Relaxed structures from a DFT study of an adatom of H on free-standing monolayer 1T-ZrS2

They can include metastable forms and reference structures, such as a clean host or a free molecule. Learned potentials proposed many of the starting structures, and made any amorphous part.

A slab (HS72Zr36, charge -1), relaxed in HSE06:
109
Lattice="22.0655 0 0 -11.0328 19.1093 0 0 0 19" pbc="T T F"
S 5.487 1.048 7.65
S 9.193 1.052 7.592
S 12.883 1.054 7.609
S 7.337 4.233 7.592
S 11.039 4.24 7.579
S 14.733 4.234 7.618
S -1.831 7.422 7.63
S 1.825 7.422 7.616
S 5.506 7.428 7.584
S 9.194 7.432 7.569
S 12.881 7.429 7.58
S 16.562 7.425 7.609
S -3.671 10.616 7.602
S -0.002 10.615 7.603
S 3.67 10.621 7.589
S 7.353 10.628 7.584
S 11.035 10.639 7.592
S 14.718 10.623 7.592
S -5.514 13.81 7.61
S -1.838 13.801 7.603
S 1.839 13.804 7.603
S 5.517 13.818 7.616
S 12.869 13.834 7.649
S -3.684 16.979 7.611
S 0.004 16.98 7.603
S 3.69 16.985 7.63
S 16.579 1.05 7.678
S -0.004 4.226 7.685
S 3.648 4.225 7.654
S 18.414 4.227 7.678
S 9.198 13.838 7.653
S -7.371 16.997 7.666
S 7.371 17 7.684
S 1.752 1.013 7.864
S 20.31 1.015 7.876
S 11.031 17.088 7.863
Zr 11.034 -0.001 9.031
Zr 9.191 3.181 9.007
Zr 12.876 3.181 9.028
Zr 3.668 6.359 9.041
Zr 7.351 6.368 9.003
Zr 11.034 6.369 9.004
Zr 14.716 6.368 9.028
Zr -5.515 9.554 9.03
Zr -1.839 9.551 9.046
Zr 1.84 9.552 9.035
Zr 5.517 9.554 9.01
Zr 9.194 9.559 9.003
Zr 12.874 9.559 9.008
Zr -3.679 12.74 9.039
Zr 0.001 12.739 9.035
Zr 3.682 12.741 9.035
Zr -7.357 12.753 9.04
Zr 7.359 12.753 9.04
Zr -1.84 15.926 9.04
Zr 1.842 15.926 9.047
Zr -3.69 19.105 9.039
Zr 5.506 3.177 9.067
Zr 16.562 3.177 9.095
Zr -3.667 6.359 9.067
Zr 0.001 6.36 9.089
Zr 11.034 12.752 9.067
Zr -5.523 15.928 9.069
Zr 5.526 15.93 9.088
Zr -9.202 15.951 9.141
Zr -7.381 19.102 9.145
Zr 3.692 19.106 9.067
Zr -1.819 3.163 9.168
Zr 1.822 3.163 9.152
Zr 9.204 15.949 9.15
Zr 7.385 19.104 9.166
Zr 0.002 0 9.621
S 9.197 5.311 10.436
S 7.359 8.491 10.439
S 11.032 8.489 10.436
S 7.379 2.126 10.469
S 11.027 2.128 10.456
S 14.684 2.127 10.496
S 5.534 5.327 10.468
S 12.862 5.314 10.452
S 16.533 5.329 10.496
S -1.85 5.371 10.542
S 1.86 5.37 10.527
S -3.683 8.511 10.48
S 0.005 8.519 10.487
S 3.687 8.507 10.459
S 14.704 8.495 10.456
S -5.509 11.67 10.468
S -1.835 11.682 10.473
S 1.839 11.678 10.467
S 5.51 11.663 10.459
S 9.186 11.654 10.468
S 12.881 11.656 10.469
S -7.308 14.819 10.516
S 3.658 14.846 10.487
S 7.314 14.815 10.526
S -3.659 14.852 10.479
S -0.001 14.858 10.473
S -5.454 18.029 10.517
S -1.828 18.045 10.468
S 1.821 18.044 10.48
S 5.457 18.026 10.541
S 3.726 2.147 10.562
S 18.346 2.148 10.585
S 11.037 14.811 10.56
S 0.007 2.356 10.708
S -8.986 17.928 10.694
S 8.997 17.928 10.706
H 0.009 -0.001 11.431

A slab (HS72Zr36, charge -2, net moment 1 μB), relaxed in r2SCAN+rVV10:
109
Lattice="22.0701 0 0 -11.035 19.1132 0 0 0 19" pbc="T T F"
S 1.903 1.102 7.405
S 16.49 1.102 7.406
S 20.231 1.057 7.449
S 9.196 13.734 7.405
S 5.534 1.077 7.487
S 9.196 1.073 7.49
S 12.858 1.077 7.487
S 0.016 4.257 7.468
S 3.697 4.257 7.492
S 7.363 4.253 7.508
S 11.029 4.253 7.507
S 14.695 4.257 7.494
S 18.376 4.257 7.467
S -1.839 7.44 7.478
S 1.846 7.437 7.486
S 5.524 7.432 7.49
S 9.196 7.429 7.503
S 12.868 7.432 7.491
S 16.546 7.437 7.487
S -3.678 10.621 7.495
S 0 10.621 7.494
S 3.681 10.615 7.492
S 7.359 10.6 7.492
S 11.032 10.6 7.493
S 14.711 10.614 7.49
S -5.514 13.805 7.478
S -1.839 13.807 7.489
S 1.836 13.805 7.478
S 5.518 13.79 7.463
S 12.873 13.79 7.463
S -7.342 17.001 7.468
S -3.674 16.996 7.49
S -0.004 16.996 7.492
S 3.664 17.001 7.467
S 7.364 16.995 7.454
S 11.028 16.995 7.452
Zr 0.124 0.07 8.798
Zr 18.267 0.07 8.798
Zr 9.195 15.788 8.798
Zr 3.717 0.003 8.934
Zr 7.365 0.002 8.94
Zr 11.026 0.001 8.94
Zr 14.674 0.002 8.935
Zr -1.839 3.185 8.88
Zr 1.86 3.217 8.934
Zr 5.526 3.191 8.949
Zr 12.866 3.19 8.949
Zr 16.532 3.217 8.935
Zr -3.677 6.373 8.923
Zr -0.002 6.373 8.923
Zr 3.683 6.379 8.94
Zr 14.708 6.379 8.94
Zr 9.195 9.548 8.949
Zr -5.517 9.559 8.938
Zr -1.839 9.557 8.938
Zr 1.838 9.559 8.938
Zr 5.514 9.55 8.94
Zr 12.877 9.55 8.94
Zr -7.356 12.745 8.923
Zr -3.679 12.744 8.938
Zr 0 12.744 8.939
Zr 3.677 12.745 8.924
Zr 7.339 12.71 8.934
Zr 11.052 12.711 8.934
Zr -9.196 15.929 8.882
Zr -5.518 15.927 8.924
Zr -1.839 15.929 8.938
Zr 1.839 15.927 8.924
Zr 5.517 15.928 8.884
Zr 9.196 3.189 8.957
Zr 7.359 6.37 8.957
Zr 11.032 6.37 8.957
S -0.001 2.101 10.327
S 18.391 2.101 10.326
S 7.376 14.876 10.329
S 11.015 14.876 10.327
S -9.215 18.062 10.332
S 5.536 18.062 10.333
S 9.196 18.053 10.251
S 3.677 2.123 10.38
S 7.356 2.117 10.396
S 11.035 2.117 10.395
S 14.714 2.123 10.382
S -1.84 5.288 10.361
S 1.833 5.307 10.392
S 5.511 5.311 10.4
S 9.195 5.308 10.411
S 12.88 5.311 10.4
S 16.557 5.307 10.392
S -3.678 8.489 10.379
S -0.002 8.489 10.378
S 3.672 8.498 10.387
S 7.351 8.498 10.395
S 11.04 8.499 10.396
S 14.718 8.498 10.386
S -5.522 11.684 10.383
S -1.84 11.679 10.388
S 1.843 11.683 10.384
S 5.515 11.684 10.392
S 9.195 11.681 10.385
S 12.875 11.684 10.392
S -7.374 14.876 10.359
S -3.684 14.867 10.378
S 0.005 14.867 10.38
S 3.695 14.876 10.359
S -5.522 18.046 10.393
S -1.84 18.044 10.392
S 1.842 18.046 10.393
H 9.196 18.053 11.595

A slab (HS72Zr36, charge -2, net moment 3 μB), relaxed in r2SCAN+rVV10:
109
Lattice="22.0701 0 0 -11.035 19.1132 0 0 0 19" pbc="T T F"
S 20.232 1.043 7.441
S 1.912 1.102 7.417
S 16.484 1.102 7.412
S 9.198 13.722 7.419
S 7.371 16.996 7.442
S 11.022 16.997 7.444
S 5.536 1.075 7.492
S 9.197 1.073 7.501
S 12.858 1.075 7.489
S 0.019 4.254 7.459
S 3.7 4.256 7.491
S 7.365 4.253 7.513
S 11.029 4.253 7.511
S 14.695 4.256 7.488
S 18.376 4.253 7.457
S -1.837 7.437 7.475
S 1.85 7.433 7.485
S 5.529 7.429 7.503
S 9.197 7.427 7.515
S 12.865 7.429 7.503
S 16.544 7.434 7.484
S -3.678 10.619 7.484
S 0.002 10.619 7.483
S 3.686 10.612 7.487
S 7.361 10.598 7.495
S 11.033 10.598 7.496
S 14.709 10.612 7.488
S -5.515 13.803 7.48
S -1.838 13.805 7.484
S 1.839 13.803 7.478
S 5.523 13.786 7.464
S 12.871 13.786 7.466
S -7.341 17 7.464
S -3.673 16.997 7.487
S -0.003 16.997 7.486
S 3.666 17 7.461
Zr 0.127 0.072 8.789
Zr 18.267 0.072 8.786
Zr 9.196 15.781 8.788
Zr 3.723 0 8.937
Zr 7.369 0.001 8.943
Zr 11.026 0.001 8.942
Zr 14.672 0.001 8.932
Zr -1.838 3.188 8.872
Zr 1.863 3.223 8.936
Zr 16.531 3.221 8.933
Zr -3.675 6.374 8.915
Zr -0.001 6.375 8.917
Zr 3.686 6.381 8.943
Zr 14.709 6.38 8.942
Zr 5.515 9.548 8.946
Zr 12.88 9.548 8.946
Zr -5.515 9.558 8.934
Zr -1.838 9.558 8.931
Zr 1.839 9.559 8.933
Zr -7.352 12.743 8.922
Zr -3.677 12.742 8.933
Zr 0.001 12.742 8.932
Zr 3.676 12.744 8.921
Zr 7.337 12.705 8.941
Zr 11.055 12.705 8.943
Zr -9.193 15.926 8.88
Zr -5.515 15.923 8.921
Zr -1.837 15.926 8.934
Zr 1.84 15.924 8.919
Zr 5.518 15.928 8.879
Zr 5.528 3.191 8.957
Zr 9.197 3.189 8.966
Zr 12.866 3.192 8.954
Zr 7.361 6.37 8.968
Zr 11.035 6.371 8.967
Zr 9.197 9.546 8.96
S 9.197 18.051 10.245
S 0 2.097 10.325
S 18.394 2.097 10.323
S 7.38 14.881 10.329
S 11.013 14.882 10.331
S -9.218 18.066 10.329
S 5.54 18.066 10.326
S 3.675 2.122 10.387
S 7.357 2.116 10.406
S 11.038 2.116 10.404
S 14.72 2.121 10.385
S -1.839 5.287 10.353
S 1.831 5.311 10.385
S 5.511 5.313 10.407
S 9.198 5.309 10.415
S 12.884 5.312 10.405
S 16.563 5.31 10.383
S -3.673 8.488 10.376
S -0.002 8.489 10.376
S 3.671 8.499 10.395
S 7.351 8.499 10.409
S 11.043 8.499 10.409
S 14.723 8.498 10.394
S -5.519 11.685 10.379
S -1.838 11.68 10.377
S 1.843 11.685 10.379
S 5.512 11.688 10.389
S 9.197 11.686 10.393
S 12.882 11.687 10.39
S -7.373 14.876 10.359
S -3.682 14.866 10.379
S 0.008 14.866 10.378
S 3.697 14.877 10.358
S -5.518 18.044 10.387
S -1.837 18.044 10.393
S 1.844 18.044 10.384
H 9.193 18.044 11.588

A slab (HS72Zr36, net moment 1 μB), relaxed in HSE06:
109
Lattice="22.0655 0 0 -11.0328 19.1093 0 0 0 19" pbc="T T F"
S 5.572 1.111 7.423
S 20.142 1.111 7.415
S 12.857 13.729 7.424
S 1.825 1.052 7.456
S 9.193 1.086 7.505
S 12.855 1.083 7.502
S 16.518 1.085 7.499
S -0.033 4.26 7.467
S 3.682 4.26 7.47
S 7.36 4.263 7.505
S 11.022 4.26 7.524
S 14.687 4.261 7.521
S 18.352 4.263 7.499
S -1.864 7.441 7.489
S 1.824 7.443 7.473
S 5.511 7.44 7.491
S 9.188 7.436 7.506
S 12.855 7.435 7.525
S 16.523 7.436 7.503
S -3.7 10.619 7.493
S -0.017 10.626 7.486
S 3.664 10.625 7.485
S 7.346 10.617 7.492
S 11.022 10.605 7.506
S 14.69 10.606 7.506
S -5.538 13.793 7.475
S -1.854 13.81 7.477
S 1.823 13.812 7.486
S 5.5 13.809 7.473
S 9.185 13.791 7.471
S -7.386 17.004 7.461
S -3.681 17.009 7.475
S -0.013 17.004 7.492
S 3.657 17.004 7.488
S 7.327 17.008 7.467
S 11.035 17.003 7.457
Zr 3.792 0.084 8.787
Zr 21.92 0.084 8.78
Zr 12.856 15.784 8.787
Zr 7.384 0.01 8.939
Zr 11.028 0.011 8.936
Zr 14.684 0.01 8.932
Zr 18.328 0.01 8.93
Zr 1.823 3.196 8.866
Zr 5.523 3.232 8.936
Zr 16.524 3.2 8.949
Zr 20.189 3.232 8.93
Zr -0.012 6.383 8.905
Zr 3.658 6.383 8.908
Zr 7.345 6.388 8.937
Zr 18.366 6.388 8.932
Zr -1.853 9.565 8.921
Zr 1.823 9.565 8.918
Zr 5.499 9.565 8.921
Zr 9.174 9.555 8.937
Zr 16.538 9.554 8.937
Zr -0.015 12.748 8.919
Zr 3.661 12.748 8.918
Zr 10.996 12.711 8.937
Zr 14.716 12.711 8.94
Zr -3.689 12.75 8.912
Zr 7.335 12.75 8.908
Zr -5.531 15.933 8.874
Zr -1.853 15.929 8.911
Zr 1.823 15.932 8.92
Zr 5.5 15.929 8.905
Zr 9.177 15.933 8.866
Zr 9.188 3.2 8.956
Zr 12.856 3.198 8.961
Zr 11.02 6.378 8.964
Zr 14.692 6.377 8.961
Zr 12.856 9.553 8.957
S -9.211 18.058 10.243
S -0.015 2.109 10.303
S 3.659 2.111 10.307
S 1.822 5.297 10.329
S -0.012 8.497 10.348
S 3.659 8.498 10.349
S 5.503 11.692 10.35
S -7.391 14.885 10.311
S -3.71 14.882 10.336
S 3.668 14.872 10.348
S 7.357 14.883 10.33
S 11.035 14.886 10.308
S -5.553 18.069 10.311
S 9.199 18.069 10.303
S 7.336 2.132 10.371
S 11.018 2.124 10.386
S 14.697 2.123 10.382
S 18.376 2.131 10.364
S -1.845 5.32 10.367
S 5.491 5.322 10.371
S 9.17 5.322 10.387
S 12.857 5.317 10.402
S 16.542 5.32 10.383
S -3.684 8.506 10.367
S 7.33 8.508 10.369
S 11.009 8.507 10.388
S 14.703 8.506 10.387
S -5.524 11.692 10.374
S -1.856 11.691 10.351
S 1.824 11.687 10.354
S 9.17 11.694 10.372
S 12.855 11.69 10.372
S -0.019 14.872 10.351
S -1.854 18.048 10.373
S 1.825 18.047 10.366
S 5.503 18.048 10.366
H -9.215 18.061 11.585

A slab (HS72Zr36, charge -1), relaxed in HSE06:
109
Lattice="22.0655 0 0 -11.0328 19.1093 0 0 0 19" pbc="T T F"
S 1.893 1.093 7.401
S 16.493 1.093 7.402
S 9.193 13.738 7.4
S 5.527 1.071 7.483
S 9.194 1.065 7.475
S 12.86 1.071 7.484
S 20.226 1.053 7.462
S 7.358 4.248 7.489
S 11.03 4.247 7.489
S 0.012 4.251 7.467
S 3.692 4.251 7.483
S 14.696 4.25 7.483
S 18.374 4.251 7.467
S -1.839 7.434 7.476
S 1.841 7.433 7.485
S 5.519 7.429 7.474
S 9.194 7.428 7.488
S 12.868 7.429 7.473
S 16.546 7.433 7.485
S -3.676 10.617 7.493
S -0.002 10.617 7.494
S 3.676 10.613 7.485
S 7.358 10.601 7.482
S 11.029 10.601 7.481
S 14.711 10.613 7.483
S -5.514 13.8 7.475
S -1.839 13.799 7.494
S 1.836 13.8 7.477
S 5.518 13.788 7.467
S 12.869 13.787 7.465
S -7.345 16.995 7.466
S -3.675 16.987 7.484
S -0.003 16.987 7.486
S 3.666 16.995 7.468
S 7.361 16.991 7.462
S 11.025 16.991 7.46
Zr 0.119 0.069 8.802
Zr 18.268 0.069 8.803
Zr 9.194 15.787 8.801
Zr 3.709 0.003 8.921
Zr 7.361 0 8.917
Zr 11.027 0 8.919
Zr 14.679 0.002 8.923
Zr 1.857 3.21 8.921
Zr 5.521 3.187 8.924
Zr 9.194 3.187 8.927
Zr 12.866 3.187 8.925
Zr 16.531 3.21 8.923
Zr 20.226 3.179 8.875
Zr -3.676 6.365 8.912
Zr -0.002 6.366 8.912
Zr 3.681 6.374 8.917
Zr 7.357 6.368 8.926
Zr 11.03 6.368 8.926
Zr 14.706 6.374 8.917
Zr 5.514 9.549 8.917
Zr 9.194 9.549 8.923
Zr 12.873 9.549 8.916
Zr -5.517 9.554 8.923
Zr -1.839 9.551 8.929
Zr 1.839 9.554 8.924
Zr -7.358 12.743 8.911
Zr -3.68 12.741 8.928
Zr 0.002 12.741 8.929
Zr 3.68 12.743 8.912
Zr 7.342 12.711 8.921
Zr 11.046 12.711 8.92
Zr -5.521 15.925 8.911
Zr -1.839 15.925 8.924
Zr 1.843 15.925 8.913
Zr 5.521 15.927 8.876
Zr 12.866 15.927 8.874
S 0.001 2.106 10.314
S 18.386 2.106 10.315
S -1.839 5.289 10.339
S -7.373 14.872 10.337
S 3.694 14.872 10.339
S 7.372 14.87 10.314
S 11.016 14.87 10.313
S 9.194 18.047 10.257
S -9.209 18.057 10.314
S 5.531 18.057 10.315
S 3.68 2.125 10.356
S 7.356 2.119 10.359
S 11.031 2.119 10.36
S 14.707 2.125 10.358
S 1.837 5.307 10.369
S 5.513 5.311 10.359
S 9.194 5.308 10.371
S 12.874 5.311 10.36
S 16.55 5.307 10.369
S -3.679 8.487 10.356
S 0.001 8.486 10.356
S 3.674 8.494 10.356
S 7.351 8.494 10.359
S 11.037 8.494 10.359
S 14.713 8.495 10.355
S -5.523 11.68 10.355
S -1.839 11.677 10.368
S 1.844 11.679 10.356
S 5.516 11.679 10.368
S 9.194 11.674 10.355
S 12.871 11.679 10.367
S -3.683 14.866 10.355
S 0.004 14.866 10.356
S -5.518 18.046 10.368
S -1.839 18.044 10.357
S 1.84 18.046 10.37
H 9.194 18.044 11.6

A slab (HS72Zr36, charge +1), relaxed in rev-vdW-DF2:
109
Lattice="21.9866 0 0 -10.9933 19.041 0 0 0 19" pbc="T T F"
S 1.832 1.036 7.418
S 5.59 1.113 7.418
S 20.061 1.113 7.418
S 12.825 13.645 7.418
S -7.349 16.938 7.418
S 11.013 16.938 7.418
S 9.183 1.077 7.508
S 12.826 1.079 7.52
S 16.468 1.077 7.508
S -0.026 4.237 7.455
S 3.69 4.237 7.455
S 7.356 4.242 7.508
S 11.004 4.238 7.544
S 14.647 4.238 7.544
S 18.295 4.242 7.508
S -1.851 7.403 7.483
S 1.832 7.408 7.458
S 5.515 7.403 7.484
S 9.178 7.396 7.52
S 12.825 7.394 7.544
S 16.473 7.396 7.52
S -3.677 10.565 7.483
S -0.004 10.577 7.468
S 3.668 10.577 7.468
S 7.341 10.565 7.484
S 10.999 10.551 7.508
S 14.652 10.551 7.508
S -5.506 13.728 7.455
S 9.17 13.728 7.455
S -1.831 13.752 7.458
S 1.832 13.757 7.468
S 5.495 13.752 7.458
S -3.647 16.946 7.455
S 0.007 16.944 7.484
S 3.658 16.944 7.484
S 7.312 16.946 7.455
Zr 3.797 0.078 8.746
Zr 21.854 0.078 8.746
Zr 12.825 15.715 8.745
Zr 1.832 3.186 8.858
Zr 0.005 6.359 8.906
Zr 3.66 6.359 8.907
Zr -1.828 9.524 8.926
Zr 1.832 9.526 8.917
Zr 5.493 9.524 8.927
Zr -3.653 12.694 8.906
Zr 0.004 12.693 8.917
Zr 3.66 12.693 8.918
Zr 7.317 12.694 8.907
Zr -5.487 15.863 8.858
Zr -1.826 15.859 8.906
Zr 1.832 15.864 8.927
Zr 5.49 15.859 8.907
Zr 9.151 15.863 8.858
Zr 7.381 -0.001 8.952
Zr 11.008 0.002 8.96
Zr 14.643 0.002 8.96
Zr 18.27 -0.001 8.953
Zr -1.857 3.221 8.953
Zr 5.521 3.221 8.953
Zr 9.174 3.182 8.987
Zr 12.826 3.179 9.005
Zr 16.477 3.182 8.987
Zr 10.997 6.346 9.005
Zr 14.654 6.346 9.005
Zr -3.673 6.36 8.96
Zr 7.337 6.36 8.96
Zr -5.49 9.508 8.96
Zr 9.155 9.508 8.961
Zr 12.826 9.506 8.987
Zr -7.301 12.65 8.952
Zr 10.965 12.65 8.953
S -9.161 17.984 10.226
S 0.009 2.08 10.311
S 3.655 2.08 10.311
S 1.832 5.266 10.346
S -7.356 14.837 10.311
S -3.686 14.823 10.345
S 7.35 14.823 10.346
S 11.021 14.837 10.311
S -5.533 17.994 10.311
S 9.198 17.994 10.311
S 7.317 2.11 10.404
S 10.989 2.103 10.437
S 14.662 2.103 10.437
S 18.334 2.11 10.404
S -1.814 5.297 10.396
S 5.478 5.297 10.396
S 9.147 5.294 10.437
S 16.504 5.294 10.437
S -3.65 8.472 10.406
S 0.006 8.459 10.371
S 3.658 8.459 10.371
S 7.315 8.472 10.406
S 10.983 8.474 10.437
S 14.668 8.474 10.437
S -5.482 11.65 10.396
S -1.833 11.645 10.37
S 1.832 11.637 10.371
S 5.498 11.645 10.371
S 9.146 11.65 10.396
S 12.826 11.651 10.404
S -0.007 14.807 10.371
S 3.672 14.807 10.371
S -1.836 17.965 10.396
S 1.832 17.968 10.406
S 5.5 17.965 10.396
S 12.826 5.29 10.459
H -9.161 17.983 11.582

A slab (HS128Zr64, charge +1), relaxed in r2SCAN+rVV10:
193
Lattice="29.4268 0 0 -14.7134 25.4843 0 0 0 19" pbc="T T F"
S 1.843 1.039 7.442
S 5.602 1.111 7.439
S 27.509 1.112 7.419
S 16.556 20.082 7.42
S -11.054 23.376 7.442
S 11.021 23.376 7.45
S 14.738 23.375 7.431
S 9.215 1.076 7.516
S 12.88 1.073 7.523
S 16.548 1.07 7.518
S 20.22 1.073 7.502
S 23.889 1.077 7.487
S -0.016 4.256 7.469
S 3.701 4.255 7.477
S 7.378 4.258 7.516
S 11.044 4.254 7.535
S 14.713 4.252 7.535
S 18.386 4.253 7.525
S 22.059 4.256 7.513
S 25.73 4.261 7.495
S -1.848 7.439 7.494
S 1.841 7.439 7.484
S 5.53 7.435 7.504
S 9.208 7.433 7.524
S 12.877 7.432 7.536
S 16.55 7.433 7.533
S 20.225 7.435 7.525
S 23.898 7.438 7.51
S -3.684 10.619 7.507
S -0.001 10.62 7.497
S 3.681 10.618 7.497
S 7.364 10.614 7.508
S 11.04 10.611 7.52
S 14.715 10.612 7.528
S 18.389 10.614 7.527
S 22.065 10.616 7.518
S -5.521 13.8 7.507
S -1.842 13.803 7.499
S 1.838 13.803 7.493
S 5.519 13.799 7.491
S 9.2 13.794 7.496
S 12.878 13.789 7.505
S 16.554 13.791 7.517
S 20.229 13.793 7.512
S -7.357 16.979 7.496
S -3.679 16.989 7.497
S -0.002 16.99 7.493
S 3.676 16.989 7.484
S 7.356 16.984 7.477
S 11.038 16.975 7.476
S 14.716 16.965 7.49
S 18.393 16.967 7.497
S -9.197 20.157 7.47
S -5.512 20.175 7.485
S -1.839 20.179 7.497
S 1.835 20.179 7.49
S 5.512 20.177 7.476
S 9.191 20.172 7.456
S 12.881 20.155 7.451
S -7.34 23.377 7.477
S -3.671 23.371 7.503
S -0.001 23.37 7.506
S 3.671 23.369 7.494
S 7.346 23.37 7.475
Zr 3.81 0.076 8.768
Zr 29.296 0.076 8.755
Zr 16.552 22.148 8.756
Zr 18.385 0 8.948
Zr 22.045 0.004 8.926
Zr 25.691 0 8.925
Zr -1.867 3.236 8.935
Zr 1.839 3.198 8.872
Zr 23.89 3.197 8.947
Zr 0.003 6.387 8.915
Zr 3.676 6.387 8.921
Zr 25.734 6.391 8.938
Zr -1.84 9.565 8.939
Zr 1.839 9.569 8.937
Zr 5.518 9.565 8.943
Zr -3.676 12.744 8.945
Zr 0 12.747 8.937
Zr 3.679 12.747 8.934
Zr 7.355 12.744 8.938
Zr -5.511 15.924 8.94
Zr -1.836 15.927 8.937
Zr 1.839 15.928 8.929
Zr 5.514 15.926 8.922
Zr 9.19 15.924 8.92
Zr 12.865 15.905 8.928
Zr 20.241 15.905 8.941
Zr -11.006 19.064 8.937
Zr -7.342 19.108 8.916
Zr -3.668 19.108 8.937
Zr 0.003 19.112 8.933
Zr 3.675 19.112 8.922
Zr 7.346 19.108 8.91
Zr 11.02 19.108 8.891
Zr 14.684 19.064 8.927
Zr -9.185 22.293 8.872
Zr -5.506 22.29 8.921
Zr -1.832 22.296 8.942
Zr 1.839 22.297 8.937
Zr 5.51 22.296 8.919
Zr 9.183 22.289 8.89
Zr 12.863 22.293 8.851
Zr 7.413 0 8.954
Zr 11.06 0.004 8.955
Zr 14.72 0 8.961
Zr 5.545 3.236 8.954
Zr 9.215 3.197 8.974
Zr 12.883 3.191 8.979
Zr 16.553 3.188 8.971
Zr 20.222 3.191 8.96
Zr 7.372 6.391 8.955
Zr 11.044 6.377 8.981
Zr 14.717 6.373 8.98
Zr 18.389 6.373 8.972
Zr 22.061 6.377 8.962
Zr -5.52 9.563 8.955
Zr 9.199 9.563 8.962
Zr 12.876 9.556 8.973
Zr 16.553 9.553 8.974
Zr 20.229 9.556 8.968
Zr -7.353 12.737 8.957
Zr 11.031 12.737 8.95
Zr 14.713 12.732 8.963
Zr 18.392 12.732 8.965
Zr 16.553 15.906 8.951
S -12.879 24.42 10.237
S -0.001 2.091 10.302
S 3.673 2.092 10.312
S 1.837 5.286 10.345
S 9.2 18.061 10.348
S -7.379 21.248 10.345
S 7.366 21.237 10.347
S 11.053 21.248 10.319
S -11.064 21.253 10.302
S 14.735 21.254 10.292
S -9.226 24.434 10.312
S 12.899 24.434 10.291
S 7.352 2.122 10.389
S 11.038 2.117 10.411
S 14.717 2.117 10.411
S 18.394 2.116 10.4
S 22.07 2.115 10.385
S 25.75 2.119 10.364
S -1.832 5.314 10.373
S 5.507 5.316 10.387
S 9.191 5.315 10.411
S 12.876 5.31 10.421
S 16.555 5.308 10.415
S 20.233 5.307 10.406
S 23.914 5.311 10.39
S -3.673 8.496 10.388
S 0.003 8.487 10.372
S 3.674 8.489 10.375
S 7.35 8.501 10.397
S 11.031 8.502 10.413
S 14.713 8.498 10.417
S 18.394 8.496 10.412
S 22.075 8.497 10.402
S -5.512 11.683 10.395
S -1.835 11.681 10.382
S 1.84 11.681 10.378
S 5.515 11.684 10.38
S 9.19 11.688 10.393
S 12.869 11.686 10.403
S 16.552 11.683 10.409
S 20.236 11.683 10.404
S -7.352 14.87 10.389
S -3.675 14.87 10.383
S 0.003 14.868 10.376
S 3.68 14.87 10.37
S 7.356 14.874 10.369
S 11.029 14.874 10.376
S 14.705 14.87 10.388
S 18.396 14.869 10.393
S -9.189 18.056 10.375
S -5.522 18.059 10.372
S -1.838 18.053 10.378
S 1.843 18.052 10.37
S 5.522 18.055 10.36
S 12.862 18.058 10.359
S 16.549 18.056 10.366
S -3.686 21.237 10.375
S 0.002 21.233 10.379
S 3.684 21.234 10.368
S -5.517 24.411 10.387
S -1.837 24.415 10.396
S 1.843 24.415 10.391
S 5.521 24.414 10.374
S 9.195 24.41 10.357
H -12.885 24.418 11.581

A slab (HS72Zr36, net moment 1 μB), relaxed in rev-vdW-DF2:
109
Lattice="21.9866 0 0 -10.9933 19.041 0 0 0 19" pbc="T T F"
S 20.153 1.04 7.43
S 1.915 1.105 7.406
S 16.407 1.105 7.407
S 9.161 13.656 7.407
S 7.344 16.934 7.432
S 10.978 16.933 7.431
S 5.516 1.074 7.497
S 9.16 1.073 7.5
S 12.805 1.074 7.496
S 0.021 4.237 7.455
S 3.688 4.24 7.496
S 7.337 4.236 7.524
S 10.984 4.236 7.523
S 14.633 4.24 7.496
S 18.3 4.238 7.455
S -1.833 7.407 7.458
S 1.845 7.403 7.481
S 5.51 7.397 7.5
S 9.16 7.394 7.524
S 12.811 7.397 7.5
S 16.475 7.404 7.482
S -3.668 10.577 7.474
S 0.002 10.577 7.473
S 3.672 10.566 7.481
S 7.333 10.552 7.496
S 10.988 10.552 7.497
S 14.649 10.567 7.482
S 5.502 13.729 7.455
S 12.82 13.729 7.456
S -5.496 13.75 7.46
S -1.833 13.754 7.474
S 1.829 13.75 7.459
S -7.313 16.94 7.456
S -3.659 16.937 7.482
S -0.007 16.937 7.482
S 3.647 16.94 7.455
Zr 0.131 0.076 8.768
Zr 18.191 0.075 8.77
Zr 9.16 15.715 8.77
Zr 3.713 -0.001 8.945
Zr 14.609 -0.001 8.944
Zr -1.833 3.18 8.866
Zr 1.855 3.215 8.944
Zr 16.466 3.215 8.944
Zr -3.661 6.353 8.913
Zr -0.004 6.353 8.912
Zr -5.495 9.522 8.931
Zr -1.833 9.523 8.925
Zr 1.829 9.522 8.93
Zr -7.322 12.693 8.914
Zr -3.663 12.692 8.926
Zr -0.003 12.692 8.925
Zr 3.656 12.693 8.912
Zr 7.303 12.652 8.945
Zr 11.017 12.652 8.946
Zr -9.156 15.864 8.868
Zr -5.493 15.86 8.914
Zr -1.833 15.864 8.931
Zr 1.827 15.86 8.913
Zr 5.49 15.864 8.867
Zr 7.341 0.001 8.951
Zr 10.98 0.001 8.95
Zr 5.508 3.18 8.97
Zr 9.16 3.177 8.985
Zr 12.813 3.18 8.97
Zr 7.332 6.345 8.985
Zr 10.989 6.345 8.985
Zr 3.671 6.357 8.95
Zr 14.65 6.357 8.95
Zr 5.491 9.508 8.95
Zr 9.16 9.506 8.97
Zr 12.83 9.508 8.951
S 9.161 17.983 10.238
S -0.006 2.086 10.322
S 18.327 2.087 10.322
S 7.351 14.828 10.323
S 10.97 14.828 10.323
S -9.19 17.994 10.322
S 5.523 17.993 10.323
S 3.657 2.112 10.397
S 7.325 2.104 10.424
S 10.996 2.104 10.423
S 14.663 2.112 10.397
S -1.833 5.265 10.353
S 1.818 5.292 10.4
S 5.485 5.292 10.423
S 9.16 5.289 10.446
S 12.836 5.292 10.423
S 16.502 5.292 10.4
S -3.661 8.457 10.377
S -0.005 8.457 10.377
S 3.653 8.469 10.401
S 7.32 8.47 10.423
S 11.001 8.47 10.424
S 14.668 8.468 10.401
S -5.499 11.642 10.378
S -1.833 11.636 10.383
S 1.834 11.642 10.377
S 5.486 11.645 10.4
S 9.16 11.643 10.398
S 12.834 11.645 10.401
S -7.35 14.821 10.355
S -3.671 14.808 10.378
S 0.006 14.808 10.377
S 3.684 14.821 10.354
S -5.501 17.97 10.401
S -1.833 17.97 10.402
S 1.835 17.97 10.4
H 9.161 17.985 11.594
